Relaxed structures from a DFT study of an adlayer of (CH3)3CN on Si-terminated tetragonal WSi2(112)

They can include metastable forms and reference structures, such as a clean host or a free molecule. Learned potentials proposed many of the starting structures, and made any amorphous part.

A slab (C20H45N5Si80W32), relaxed in rev-vdW-DF2 with the first 64 atoms held:
182
Lattice="12.8777 0 0 -0.055 12.8776 0 0 0 27.5" pbc="T T F"
Si 3.079 3.092 6
Si 9.518 3.092 6
Si 6.285 6.311 6
Si 12.723 6.311 6
Si 3.051 9.531 6
Si 9.49 9.531 6
Si 6.257 12.75 6
Si 12.696 12.75 6
Si 5.51 2.3 6.67
Si 11.949 2.3 6.67
Si 2.277 5.519 6.67
Si 8.715 5.519 6.67
Si 5.482 8.739 6.67
Si 11.921 8.739 6.67
Si 2.249 11.958 6.67
Si 8.688 11.958 6.67
W 1.479 1.485 7.322
W 7.918 1.485 7.322
W 4.685 4.705 7.322
W 11.123 4.705 7.322
W 1.451 7.924 7.322
W 7.89 7.924 7.322
W 4.657 11.144 7.322
W 11.096 11.144 7.322
Si 3.887 0.671 7.973
Si 10.326 0.671 7.973
Si 0.654 3.89 7.973
Si 7.093 3.89 7.973
Si 3.86 7.109 7.973
Si 10.299 7.109 7.973
Si 0.626 10.329 7.973
Si 7.065 10.329 7.973
Si 3.085 3.098 8.643
Si 9.524 3.098 8.643
Si 6.29 6.317 8.643
Si 12.729 6.317 8.643
Si 3.057 9.537 8.643
Si 9.496 9.537 8.643
Si 6.263 12.756 8.643
Si 12.702 12.756 8.643
W 5.493 2.283 9.294
W 11.932 2.283 9.294
W 2.26 5.503 9.294
W 8.699 5.503 9.294
W 5.465 8.722 9.294
W 11.904 8.722 9.294
W 2.232 11.941 9.294
W 8.671 11.941 9.294
Si 1.462 1.469 9.946
Si 7.901 1.469 9.946
Si 4.668 4.688 9.946
Si 11.107 4.688 9.946
Si 1.435 7.907 9.946
Si 7.874 7.907 9.946
Si 4.64 11.127 9.946
Si 11.079 11.127 9.946
Si 3.893 0.676 10.616
Si 10.332 0.676 10.616
Si 0.66 3.896 10.616
Si 7.099 3.896 10.616
Si 3.866 7.115 10.616
Si 10.304 7.115 10.616
Si 0.632 10.335 10.616
Si 7.071 10.335 10.616
W 3.075 3.081 11.306
W 9.528 3.079 11.318
W 6.276 6.32 11.312
W 12.741 6.307 11.305
W 3.035 9.527 11.3
W 9.503 9.546 11.287
W 6.243 12.744 11.277
W 12.694 12.746 11.299
Si 8.705 11.93 11.818
Si 5.474 2.271 11.937
Si 11.937 2.294 11.91
Si 2.259 5.527 11.886
Si 8.717 5.51 11.902
Si 5.471 8.738 11.899
Si 11.913 8.751 11.869
Si 2.25 11.953 11.902
Si 7.9 7.916 12.623
Si 11.085 11.159 12.631
Si 1.475 1.48 12.698
Si 7.889 1.467 12.72
Si 4.699 4.691 12.694
Si 11.12 4.715 12.741
Si 1.477 7.919 12.715
Si 4.644 11.16 12.688
W 7.096 3.887 13.147
W 10.33 7.179 13.116
W 10.346 0.663 13.214
W 0.657 3.889 13.219
W 3.868 7.144 13.193
W 0.633 10.349 13.206
W 7.125 10.337 13.19
W 3.903 0.682 13.333
Si 3.071 3.078 13.93
Si 9.415 3.303 13.914
Si 6.503 6.237 13.884
Si 12.673 6.536 13.877
Si 3.037 9.504 13.927
Si 6.23 12.77 13.875
Si 12.643 12.758 13.898
Si 9.285 9.248 14.186
Si 8.568 12.084 14.218
Si 2.521 5.386 14.343
Si 12.095 2.199 14.45
Si 11.807 8.933 14.438
Si 5.379 8.999 14.371
Si 2.055 12.02 14.399
Si 5.642 2.345 14.529
Si 8.83 5.606 14.451
N 0.785 5.424 14.923
N 5.418 7.238 14.934
N 10.322 2.198 15.023
N 3.182 12.824 15.319
N 10.454 9.362 15.545
H 11.445 4.503 16.01
H 8.035 1.005 16.102
H 11.179 11.897 16.222
H 5.749 4.865 16.335
C 0.507 5.346 16.411
H 4.032 5.309 16.38
H 11.397 6.243 16.35
C 5.386 7.016 16.441
H 5.174 11.383 16.422
C 9.896 2.05 16.507
H 0.836 3.192 16.507
H 8.139 3.354 16.54
H 0.814 7.508 16.528
H 3.428 7.986 16.533
H 9.369 12.807 16.502
H 5.762 0.208 16.553
C 11.882 5.296 16.631
C 8.94 0.885 16.72
H 7.531 6.599 16.664
H 7.099 8.328 16.654
H 12.494 10.814 16.706
H 8.556 10.917 16.666
C 3.547 12.806 16.741
H 4.035 2.066 16.813
H 9.661 4.232 16.835
C 5.026 5.571 16.773
H 2.274 4.155 16.891
C 10.516 9.941 16.912
C 4.997 12.339 16.942
H 11.767 1.012 16.966
C 9.134 3.29 17.01
C 1.18 4.11 17.005
C 6.78 7.333 16.997
H 4.78 9.026 17.037
C 11.472 11.135 16.959
H 2.191 6.534 17.095
C 1.097 6.594 17.075
C 4.387 7.995 17.066
H 2.722 10.806 17.056
C 3.412 1.327 17.343
H 2.359 1.63 17.255
H 1.561 12.138 17.338
C 11.151 1.833 17.359
H 11.766 2.738 17.408
C 9.109 10.309 17.395
C 2.61 11.824 17.465
H 12.082 8.572 17.565
H 8.524 9.398 17.572
H 11.656 5.095 17.69
H 8.62 0.864 17.775
H 10.424 7.95 17.8
C 11.057 8.848 17.849
H 5.016 5.426 17.865
H 11.486 11.587 17.964
H 5.211 12.203 18.015
H 8.984 3.182 18.096
H 0.957 4.044 18.081
H 0.741 6.678 18.113
H 6.755 7.33 18.099
H 4.214 7.736 18.122
H 9.166 10.87 18.341
H 3.697 1.338 18.408
H 10.857 1.569 18.388
H 2.83 11.792 18.544
H 11.077 9.212 18.889

A slab (C20H45N5Si80W32), relaxed in rev-vdW-DF2 with the first 64 atoms held:
182
Lattice="12.8777 0 0 -0.055 12.8776 0 0 0 27.5" pbc="T T F"
Si 3.079 3.092 6
Si 9.518 3.092 6
Si 6.285 6.311 6
Si 12.723 6.311 6
Si 3.051 9.531 6
Si 9.49 9.531 6
Si 6.257 12.75 6
Si 12.696 12.75 6
Si 5.51 2.3 6.67
Si 11.949 2.3 6.67
Si 2.277 5.519 6.67
Si 8.715 5.519 6.67
Si 5.482 8.739 6.67
Si 11.921 8.739 6.67
Si 2.249 11.958 6.67
Si 8.688 11.958 6.67
W 1.479 1.485 7.322
W 7.918 1.485 7.322
W 4.685 4.705 7.322
W 11.123 4.705 7.322
W 1.451 7.924 7.322
W 7.89 7.924 7.322
W 4.657 11.144 7.322
W 11.096 11.144 7.322
Si 3.887 0.671 7.973
Si 10.326 0.671 7.973
Si 0.654 3.89 7.973
Si 7.093 3.89 7.973
Si 3.86 7.109 7.973
Si 10.299 7.109 7.973
Si 0.626 10.329 7.973
Si 7.065 10.329 7.973
Si 3.085 3.098 8.643
Si 9.524 3.098 8.643
Si 6.29 6.317 8.643
Si 12.729 6.317 8.643
Si 3.057 9.537 8.643
Si 9.496 9.537 8.643
Si 6.263 12.756 8.643
Si 12.702 12.756 8.643
W 5.493 2.283 9.294
W 11.932 2.283 9.294
W 2.26 5.503 9.294
W 8.699 5.503 9.294
W 5.465 8.722 9.294
W 11.904 8.722 9.294
W 2.232 11.941 9.294
W 8.671 11.941 9.294
Si 1.462 1.469 9.946
Si 7.901 1.469 9.946
Si 4.668 4.688 9.946
Si 11.107 4.688 9.946
Si 1.435 7.907 9.946
Si 7.874 7.907 9.946
Si 4.64 11.127 9.946
Si 11.079 11.127 9.946
Si 3.893 0.676 10.616
Si 10.332 0.676 10.616
Si 0.66 3.896 10.616
Si 7.099 3.896 10.616
Si 3.866 7.115 10.616
Si 10.304 7.115 10.616
Si 0.632 10.335 10.616
Si 7.071 10.335 10.616
W 3.086 3.089 11.273
W 6.275 6.296 11.299
W 12.722 6.323 11.308
W 3.066 9.525 11.302
W 9.487 9.526 11.288
W 6.237 12.746 11.277
W 12.705 12.769 11.312
W 9.512 3.096 11.354
Si 5.481 2.292 11.834
Si 2.298 5.493 11.88
Si 8.704 5.498 11.92
Si 5.446 8.732 11.9
Si 11.914 8.723 11.892
Si 2.268 11.934 11.874
Si 8.662 11.961 11.942
Si 11.928 2.285 11.953
Si 1.497 1.504 12.57
Si 4.677 4.688 12.636
Si 1.462 7.918 12.609
Si 7.889 7.914 12.637
Si 11.057 11.145 12.647
Si 7.914 1.457 12.748
Si 11.122 4.713 12.71
Si 4.691 11.141 12.651
W 0.728 3.896 13.14
W 10.323 0.667 13.214
W 7.061 3.919 13.207
W 3.875 7.141 13.242
W 10.3 7.131 13.214
W 0.713 10.342 13.153
W 7.099 10.333 13.163
W 3.871 0.719 13.264
Si -0.006 6.224 13.848
Si 12.747 12.576 13.812
Si 6.249 6.263 13.917
Si 9.466 9.506 13.922
Si 6.284 12.722 13.874
Si 9.666 2.981 14.015
Si 5.517 2.293 14.248
Si 2.694 2.841 14.336
Si 11.822 9.046 14.343
Si 2.762 9.25 14.284
Si 8.567 5.759 14.438
Si 5.728 8.643 14.359
Si 2.537 11.747 14.439
Si 11.952 2.544 14.495
Si 2.486 5.364 14.453
Si 8.599 12.006 14.565
N 11.881 7.312 14.909
N 11.942 0.735 14.975
N 8.516 3.999 15.003
N 3.024 10.472 15.587
N 2.808 4.069 15.662
H 11.193 5.074 16.047
H 8.49 1.56 16.065
H 11.196 11.208 16.135
H 6.789 1.987 16.242
H 6.124 4.383 16.192
H 5.759 10.904 16.229
H 0.098 11.28 16.29
H 1.26 0.793 16.45
H 0.051 5.17 16.355
C 11.894 7.079 16.406
C 11.999 0.343 16.453
C 8.147 3.689 16.455
H 4.751 5.716 16.516
H 1.177 7.375 16.459
H 4.807 12.39 16.509
C 7.8 2.209 16.617
H 9.73 7.296 16.597
H 4.958 2.783 16.747
C 11.955 5.58 16.652
C 12.032 11.707 16.652
H 4.698 8.6 16.772
H 0.246 8.842 16.85
H 9.879 0.234 16.876
C 6.963 4.54 16.875
H 7.213 5.615 16.875
H 10.634 8.794 16.906
C 3.709 10.549 16.911
C 5.003 11.371 16.877
C 0.354 1.041 17.028
H 10.566 1.878 16.956
H 0.215 2.132 16.977
C 0.277 7.748 16.976
C 10.65 7.7 17.045
H 10.248 3.615 17.101
C 3.283 4.164 17.069
C 10.755 0.825 17.178
H 3.268 6.317 17.245
H 3.473 2.022 17.337
C 4.005 5.502 17.288
C 4.105 2.922 17.421
C 9.297 4.071 17.388
H 9.429 5.16 17.394
C 3.987 9.135 17.422
H 3.055 8.553 17.466
H 2.519 12.259 17.546
H 7.821 1.925 17.681
H 11.789 5.346 17.715
H 11.946 11.491 17.729
H 1.462 3.277 17.914
H 6.655 4.264 17.894
H 1.448 5.06 17.854
H 1.776 10.68 17.923
C 2.727 11.231 17.877
H 5.423 11.449 17.894
C 2.075 4.178 18.027
H 0.514 0.753 18.079
H 0.372 7.523 18.051
H 10.646 7.495 18.126
H 10.895 0.72 18.265
H 4.484 5.533 18.279
H 9.054 3.752 18.413
H 4.421 9.179 18.434
H 4.485 2.982 18.453
H 3.159 11.278 18.889
H 2.438 4.22 19.067

A slab (C20H45N5Si80W32), relaxed in rev-vdW-DF2 with the first 64 atoms held:
182
Lattice="12.8777 0 0 -0.055 12.8776 0 0 0 27.5" pbc="T T F"
Si 3.079 3.092 6
Si 9.518 3.092 6
Si 6.285 6.311 6
Si 12.723 6.311 6
Si 3.051 9.531 6
Si 9.49 9.531 6
Si 6.257 12.75 6
Si 12.696 12.75 6
Si 5.51 2.3 6.67
Si 11.949 2.3 6.67
Si 2.277 5.519 6.67
Si 8.715 5.519 6.67
Si 5.482 8.739 6.67
Si 11.921 8.739 6.67
Si 2.249 11.958 6.67
Si 8.688 11.958 6.67
W 1.479 1.485 7.322
W 7.918 1.485 7.322
W 4.685 4.705 7.322
W 11.123 4.705 7.322
W 1.451 7.924 7.322
W 7.89 7.924 7.322
W 4.657 11.144 7.322
W 11.096 11.144 7.322
Si 3.887 0.671 7.973
Si 10.326 0.671 7.973
Si 0.654 3.89 7.973
Si 7.093 3.89 7.973
Si 3.86 7.109 7.973
Si 10.299 7.109 7.973
Si 0.626 10.329 7.973
Si 7.065 10.329 7.973
Si 3.085 3.098 8.643
Si 9.524 3.098 8.643
Si 6.29 6.317 8.643
Si 12.729 6.317 8.643
Si 3.057 9.537 8.643
Si 9.496 9.537 8.643
Si 6.263 12.756 8.643
Si 12.702 12.756 8.643
W 5.493 2.283 9.294
W 11.932 2.283 9.294
W 2.26 5.503 9.294
W 8.699 5.503 9.294
W 5.465 8.722 9.294
W 11.904 8.722 9.294
W 2.232 11.941 9.294
W 8.671 11.941 9.294
Si 1.462 1.469 9.946
Si 7.901 1.469 9.946
Si 4.668 4.688 9.946
Si 11.107 4.688 9.946
Si 1.435 7.907 9.946
Si 7.874 7.907 9.946
Si 4.64 11.127 9.946
Si 11.079 11.127 9.946
Si 3.893 0.676 10.616
Si 10.332 0.676 10.616
Si 0.66 3.896 10.616
Si 7.099 3.896 10.616
Si 3.866 7.115 10.616
Si 10.304 7.115 10.616
Si 0.632 10.335 10.616
Si 7.071 10.335 10.616
W 3.076 3.106 11.334
W 6.287 6.296 11.279
W 12.72 6.302 11.34
W 3.066 9.52 11.296
W 9.486 9.532 11.286
W 6.249 12.743 11.268
W 12.7 12.775 11.313
W 9.513 3.097 11.363
Si 5.499 2.298 11.817
Si 2.284 5.507 11.93
Si 8.711 5.5 11.916
Si 5.467 8.743 11.873
Si 11.908 8.716 11.898
Si 2.259 11.934 11.865
Si 8.672 11.96 11.925
Si 11.927 2.303 11.956
Si 1.45 7.921 12.603
Si 7.887 7.909 12.637
Si 4.695 11.109 12.618
Si 11.069 11.156 12.649
Si 1.471 1.464 12.715
Si 7.93 1.458 12.706
Si 4.704 4.727 12.653
Si 11.126 4.727 12.737
W 7.107 10.345 13.149
W 3.914 0.644 13.193
W 10.316 0.67 13.222
W 0.686 3.887 13.214
W 7.06 3.917 13.198
W 10.261 7.147 13.211
W 3.929 7.17 13.182
W 0.712 10.337 13.164
Si 3.127 2.938 13.858
Si 0.018 6.238 13.944
Si 6.254 6.268 13.903
Si 9.469 9.519 13.91
Si 12.776 12.595 13.851
Si 6.278 12.68 13.858
Si 9.596 2.984 14.04
Si 5.674 2.125 14.226
Si 5.755 8.641 14.325
Si 11.808 9.055 14.344
Si 2.776 9.227 14.264
Si 2.289 5.782 14.43
Si 2.579 11.706 14.427
Si 11.865 2.518 14.508
Si 8.543 5.75 14.456
Si 8.605 12.005 14.53
N 11.793 7.327 14.912
N 11.86 0.71 14.988
N 8.438 3.989 15.049
N 2.411 4.054 15.067
N 3.067 10.426 15.58
H 8.267 1.534 15.98
H 5.898 4.264 16.049
H 10.632 5.278 16.091
H 11.826 11.043 16.064
H 12.375 5.1 16.179
H 5.838 10.746 16.223
H 2.964 1.684 16.426
H 6.592 1.928 16.398
C 11.669 7.121 16.403
C 11.874 0.305 16.462
H 4.431 2.67 16.502
C 7.942 3.665 16.47
H 9.526 7.55 16.488
H 10.21 11.699 16.465
H 4.918 12.243 16.537
H 0.949 12.376 16.488
H 0.94 1.271 16.618
C 7.644 2.166 16.631
C 2.59 3.848 16.586
H 4.267 5.271 16.598
C 11.524 5.632 16.618
H 0.965 7.2 16.604
H 0.495 3.25 16.689
H 4.689 8.44 16.652
C 11.285 11.77 16.688
C 6.68 4.46 16.792
H 6.873 5.546 16.813
C 0.451 0.341 16.925
H 10.019 1.326 16.896
C 3.403 2.583 16.88
H 0.157 8.75 16.924
H 10.557 8.952 16.874
C 3.775 10.423 16.896
C 5.092 11.21 16.881
C 10.46 7.86 16.983
H 2.72 5.967 17.113
C 0.073 7.659 17.06
C 3.345 5.062 17.153
C 11.044 1.284 17.279
H 11.479 2.294 17.257
H 9.954 3.616 17.343
C 1.243 3.762 17.308
C 4.013 8.975 17.339
H 3.06 8.425 17.378
C 8.981 4.082 17.515
H 0.866 4.761 17.545
H 9.101 5.172 17.525
H 7.804 1.854 17.674
H 11.448 5.377 17.685
H 11.44 11.496 17.745
H 2.734 12.157 17.711
H 6.313 4.159 17.786
H 1.849 10.616 17.914
C 2.845 11.084 17.925
H 5.512 11.257 17.899
H 0.512 0.249 18.021
H 3.458 2.437 17.971
H 0.073 7.44 18.14
H 10.383 7.635 18.059
H 3.599 4.877 18.209
H 11.008 0.953 18.328
H 1.352 3.213 18.256
H 4.47 8.961 18.341
H 8.621 3.776 18.509
H 3.273 10.983 18.934

A slab (C24H54N6Si80W32), relaxed in rev-vdW-DF2 with the first 64 atoms held:
196
Lattice="12.8777 0 0 -0.055 12.8776 0 0 0 27.5" pbc="T T F"
Si 3.079 3.092 6
Si 9.518 3.092 6
Si 6.285 6.311 6
Si 12.723 6.311 6
Si 3.051 9.531 6
Si 9.49 9.531 6
Si 6.257 12.75 6
Si 12.696 12.75 6
Si 5.51 2.3 6.67
Si 11.949 2.3 6.67
Si 2.277 5.519 6.67
Si 8.715 5.519 6.67
Si 5.482 8.739 6.67
Si 11.921 8.739 6.67
Si 2.249 11.958 6.67
Si 8.688 11.958 6.67
W 1.479 1.485 7.322
W 7.918 1.485 7.322
W 4.685 4.705 7.322
W 11.123 4.705 7.322
W 1.451 7.924 7.322
W 7.89 7.924 7.322
W 4.657 11.144 7.322
W 11.096 11.144 7.322
Si 3.887 0.671 7.973
Si 10.326 0.671 7.973
Si 0.654 3.89 7.973
Si 7.093 3.89 7.973
Si 3.86 7.109 7.973
Si 10.299 7.109 7.973
Si 0.626 10.329 7.973
Si 7.065 10.329 7.973
Si 3.085 3.098 8.643
Si 9.524 3.098 8.643
Si 6.29 6.317 8.643
Si 12.729 6.317 8.643
Si 3.057 9.537 8.643
Si 9.496 9.537 8.643
Si 6.263 12.756 8.643
Si 12.702 12.756 8.643
W 5.493 2.283 9.294
W 11.932 2.283 9.294
W 2.26 5.503 9.294
W 8.699 5.503 9.294
W 5.465 8.722 9.294
W 11.904 8.722 9.294
W 2.232 11.941 9.294
W 8.671 11.941 9.294
Si 1.462 1.469 9.946
Si 7.901 1.469 9.946
Si 4.668 4.688 9.946
Si 11.107 4.688 9.946
Si 1.435 7.907 9.946
Si 7.874 7.907 9.946
Si 4.64 11.127 9.946
Si 11.079 11.127 9.946
Si 3.893 0.676 10.616
Si 10.332 0.676 10.616
Si 0.66 3.896 10.616
Si 7.099 3.896 10.616
Si 3.866 7.115 10.616
Si 10.304 7.115 10.616
Si 0.632 10.335 10.616
Si 7.071 10.335 10.616
W 3.09 3.086 11.264
W 9.506 3.099 11.347
W 6.29 6.301 11.275
W 12.721 6.328 11.301
W 3.053 9.527 11.279
W 6.249 12.758 11.278
W 12.688 12.757 11.308
W 9.479 9.533 11.353
Si 5.487 2.304 11.822
Si 5.522 8.677 11.822
Si 11.933 2.283 11.931
Si 2.298 5.49 11.871
Si 8.702 5.531 11.92
Si 11.918 8.729 11.936
Si 2.267 11.927 11.909
Si 8.667 11.944 11.925
Si 1.484 1.491 12.604
Si 4.687 4.699 12.623
Si 4.609 11.249 12.629
Si 7.906 1.502 12.678
Si 11.123 4.732 12.698
Si 1.52 7.962 12.668
Si 7.859 7.954 12.716
Si 11.093 11.171 12.705
W 0.716 3.888 13.121
W 0.68 10.348 13.134
W 10.309 0.686 13.237
W 3.905 0.756 13.246
W 7.068 3.931 13.196
W 3.891 7.045 13.173
W 10.306 7.124 13.233
W 7.006 10.378 13.173
Si 0.101 6.249 13.815
Si 6.222 6.325 13.911
Si 0.055 12.707 13.875
Si 6.218 12.753 13.9
Si 9.617 3.021 13.997
Si 4.829 9.271 14.016
Si 9.556 9.433 14.01
Si 5.465 2.399 14.21
Si 11.918 2.571 14.444
Si 2.676 2.885 14.374
Si 2.441 5.405 14.426
Si 8.519 5.818 14.428
Si 11.888 9.03 14.429
Si 8.493 12.208 14.424
Si 2.283 12.099 14.582
Si 2.542 9.639 14.653
N 11.887 0.788 14.931
N 11.963 7.248 14.912
N 8.501 4.06 15.002
N 8.395 10.454 15.002
N 2.766 4.146 15.674
H 6.599 8.528 15.899
N 2.462 10.886 15.93
H 11.319 4.94 15.957
H 11.23 11.306 15.967
H 8.404 1.654 16.067
H 5.965 10.99 16.139
H 6.134 4.558 16.182
H 0.192 4.956 16.21
H 8.263 8.013 16.206
H 6.721 2.117 16.298
H 1.378 7.191 16.336
H 0.099 11.418 16.291
C 11.924 0.433 16.41
C 12.087 6.903 16.388
C 7.947 10.155 16.429
H 1.18 0.919 16.514
C 8.131 3.783 16.455
H 4.699 5.867 16.455
C 7.478 8.707 16.536
C 7.745 2.315 16.643
C 12.123 5.39 16.553
C 11.992 11.802 16.584
H 9.787 0.37 16.678
H 4.987 2.962 16.658
H 9.964 7.201 16.712
H 4.561 12.397 16.696
H 0.456 8.639 16.804
H 4.646 9.541 16.817
C 6.813 11.088 16.827
H 7.136 12.143 16.828
H 10.507 1.968 16.933
H 0.09 2.263 16.932
C 6.974 4.677 16.871
H 7.265 5.74 16.879
C 0.503 7.543 16.907
C 0.237 1.175 17.026
H 10.027 9.977 17.042
C 10.654 0.898 17.092
H 10.231 3.658 17.1
C 3.29 4.279 17.061
C 3.979 5.64 17.248
H 3.224 6.44 17.225
C 10.921 7.484 17.167
H 10.994 8.577 17.177
H 3.564 2.161 17.334
H 9.473 5.238 17.333
C 3.023 10.948 17.303
C 4.171 3.075 17.381
C 9.299 4.156 17.371
C 9.097 10.416 17.401
H 3.18 0.216 17.457
H 3.2 8.796 17.523
H 9.261 11.493 17.53
C 3.82 12.242 17.491
H 11.981 5.117 17.61
H 7.211 8.472 17.579
C 3.853 9.682 17.562
H 11.817 11.533 17.638
H 7.795 2.036 17.707
H 6.479 10.838 17.845
H 6.649 4.407 17.886
H 1.458 5.093 17.947
H 1.544 3.312 17.964
H 0.654 7.3 17.971
H 0.337 0.931 18.096
C 2.126 4.235 18.071
H 10.709 0.709 18.176
H 4.486 5.688 18.225
H 10.945 7.135 18.211
H 1.236 10.076 18.225
C 1.889 10.952 18.346
H 1.277 11.857 18.264
H 4.605 3.152 18.39
H 9.049 3.887 18.41
H 8.862 9.987 18.387
H 4.327 12.259 18.469
H 4.317 9.72 18.56
H 2.535 4.269 19.095
H 2.322 10.922 19.36

A slab (C24H54N6Si80W32), relaxed in rev-vdW-DF2 with the first 64 atoms held:
196
Lattice="12.8777 0 0 -0.055 12.8776 0 0 0 27.5" pbc="T T F"
Si 3.079 3.092 6
Si 9.518 3.092 6
Si 6.285 6.311 6
Si 12.723 6.311 6
Si 3.051 9.531 6
Si 9.49 9.531 6
Si 6.257 12.75 6
Si 12.696 12.75 6
Si 5.51 2.3 6.67
Si 11.949 2.3 6.67
Si 2.277 5.519 6.67
Si 8.715 5.519 6.67
Si 5.482 8.739 6.67
Si 11.921 8.739 6.67
Si 2.249 11.958 6.67
Si 8.688 11.958 6.67
W 1.479 1.485 7.322
W 7.918 1.485 7.322
W 4.685 4.705 7.322
W 11.123 4.705 7.322
W 1.451 7.924 7.322
W 7.89 7.924 7.322
W 4.657 11.144 7.322
W 11.096 11.144 7.322
Si 3.887 0.671 7.973
Si 10.326 0.671 7.973
Si 0.654 3.89 7.973
Si 7.093 3.89 7.973
Si 3.86 7.109 7.973
Si 10.299 7.109 7.973
Si 0.626 10.329 7.973
Si 7.065 10.329 7.973
Si 3.085 3.098 8.643
Si 9.524 3.098 8.643
Si 6.29 6.317 8.643
Si 12.729 6.317 8.643
Si 3.057 9.537 8.643
Si 9.496 9.537 8.643
Si 6.263 12.756 8.643
Si 12.702 12.756 8.643
W 5.493 2.283 9.294
W 11.932 2.283 9.294
W 2.26 5.503 9.294
W 8.699 5.503 9.294
W 5.465 8.722 9.294
W 11.904 8.722 9.294
W 2.232 11.941 9.294
W 8.671 11.941 9.294
Si 1.462 1.469 9.946
Si 7.901 1.469 9.946
Si 4.668 4.688 9.946
Si 11.107 4.688 9.946
Si 1.435 7.907 9.946
Si 7.874 7.907 9.946
Si 4.64 11.127 9.946
Si 11.079 11.127 9.946
Si 3.893 0.676 10.616
Si 10.332 0.676 10.616
Si 0.66 3.896 10.616
Si 7.099 3.896 10.616
Si 3.866 7.115 10.616
Si 10.304 7.115 10.616
Si 0.632 10.335 10.616
Si 7.071 10.335 10.616
W 3.09 3.086 11.265
W 9.506 3.098 11.348
W 6.288 6.301 11.277
W 12.721 6.327 11.3
W 3.052 9.527 11.275
W 6.248 12.757 11.28
W 12.688 12.757 11.307
W 9.48 9.533 11.353
Si 5.488 2.301 11.822
Si 5.52 8.678 11.821
Si 11.934 2.283 11.931
Si 2.299 5.49 11.871
Si 8.701 5.53 11.921
Si 11.918 8.729 11.936
Si 2.267 11.926 11.905
Si 8.669 11.945 11.925
Si 1.486 1.491 12.604
Si 4.684 4.701 12.626
Si 4.609 11.246 12.629
Si 7.906 1.502 12.68
Si 11.125 4.731 12.698
Si 1.518 7.96 12.665
Si 7.86 7.955 12.715
Si 11.095 11.17 12.705
W 0.718 3.888 13.121
W 0.684 10.347 13.133
W 10.312 0.686 13.236
W 3.902 0.753 13.25
W 7.067 3.931 13.196
W 3.888 7.051 13.18
W 10.306 7.123 13.233
W 7.01 10.379 13.172
Si 0.101 6.25 13.814
Si 6.221 6.327 13.912
Si 0.058 12.706 13.869
Si 6.219 12.754 13.902
Si 9.618 3.02 13.998
Si 4.851 9.272 14.018
Si 9.561 9.433 14.01
Si 5.454 2.407 14.209
Si 11.92 2.571 14.444
Si 2.675 2.883 14.377
Si 2.441 5.403 14.428
Si 8.519 5.816 14.428
Si 11.891 9.029 14.431
Si 8.495 12.208 14.423
Si 2.554 9.608 14.635
Si 2.293 12.067 14.576
N 11.892 0.786 14.929
N 11.961 7.247 14.913
N 8.501 4.058 15.002
N 8.399 10.454 15.001
N 2.766 4.143 15.677
H 6.603 8.526 15.901
N 2.47 10.853 15.921
H 11.313 4.939 15.955
H 11.237 11.302 15.963
H 8.41 1.651 16.076
H 5.975 10.991 16.148
H 6.133 4.555 16.18
H 0.186 4.947 16.205
H 8.267 8.008 16.197
H 6.724 2.113 16.279
H 1.382 7.173 16.331
H 0.106 11.413 16.289
C 11.931 0.429 16.407
C 12.089 6.898 16.389
C 7.956 10.15 16.428
H 1.188 0.913 16.506
C 8.129 3.78 16.454
H 4.698 5.861 16.46
C 7.485 8.703 16.534
C 7.742 2.312 16.64
C 12.12 5.384 16.55
C 11.998 11.798 16.58
H 9.794 0.366 16.679
H 4.988 2.956 16.666
H 9.969 7.213 16.717
H 4.56 12.376 16.686
H 0.468 8.628 16.795
H 4.661 9.523 16.809
C 6.825 11.084 16.834
H 7.151 12.138 16.838
H 10.515 1.965 16.933
H 0.1 2.256 16.933
C 6.973 4.674 16.87
H 7.263 5.737 16.879
C 0.51 7.532 16.902
C 0.247 1.167 17.023
H 10.039 9.967 17.025
C 10.663 0.894 17.091
H 10.228 3.652 17.104
C 3.288 4.274 17.065
H 3.224 6.434 17.234
C 10.93 7.482 17.175
H 11.015 8.573 17.203
H 3.562 2.153 17.334
H 9.472 5.233 17.334
C 3.979 5.634 17.254
C 3.03 10.919 17.294
C 4.169 3.068 17.385
C 9.296 4.151 17.373
C 9.112 10.406 17.395
H 3.178 0.189 17.45
H 3.218 8.769 17.511
H 9.277 11.481 17.529
C 3.822 12.218 17.481
H 11.979 5.11 17.607
H 7.224 8.465 17.577
C 3.867 9.658 17.553
H 11.823 11.528 17.634
H 7.776 2.036 17.706
H 6.647 4.404 17.885
H 1.453 5.086 17.945
H 6.494 10.83 17.852
H 1.543 3.305 17.968
H 0.662 7.292 17.968
H 0.351 0.918 18.091
C 2.123 4.229 18.074
H 10.719 0.705 18.175
H 4.487 5.679 18.23
H 10.95 7.117 18.214
H 1.247 10.041 18.219
C 1.897 10.919 18.339
H 1.282 11.822 18.256
H 4.599 3.144 18.396
H 9.043 3.882 18.41
H 8.884 9.97 18.38
H 4.33 12.236 18.459
H 4.329 9.695 18.552
H 2.53 4.267 19.097
H 2.33 10.893 19.352
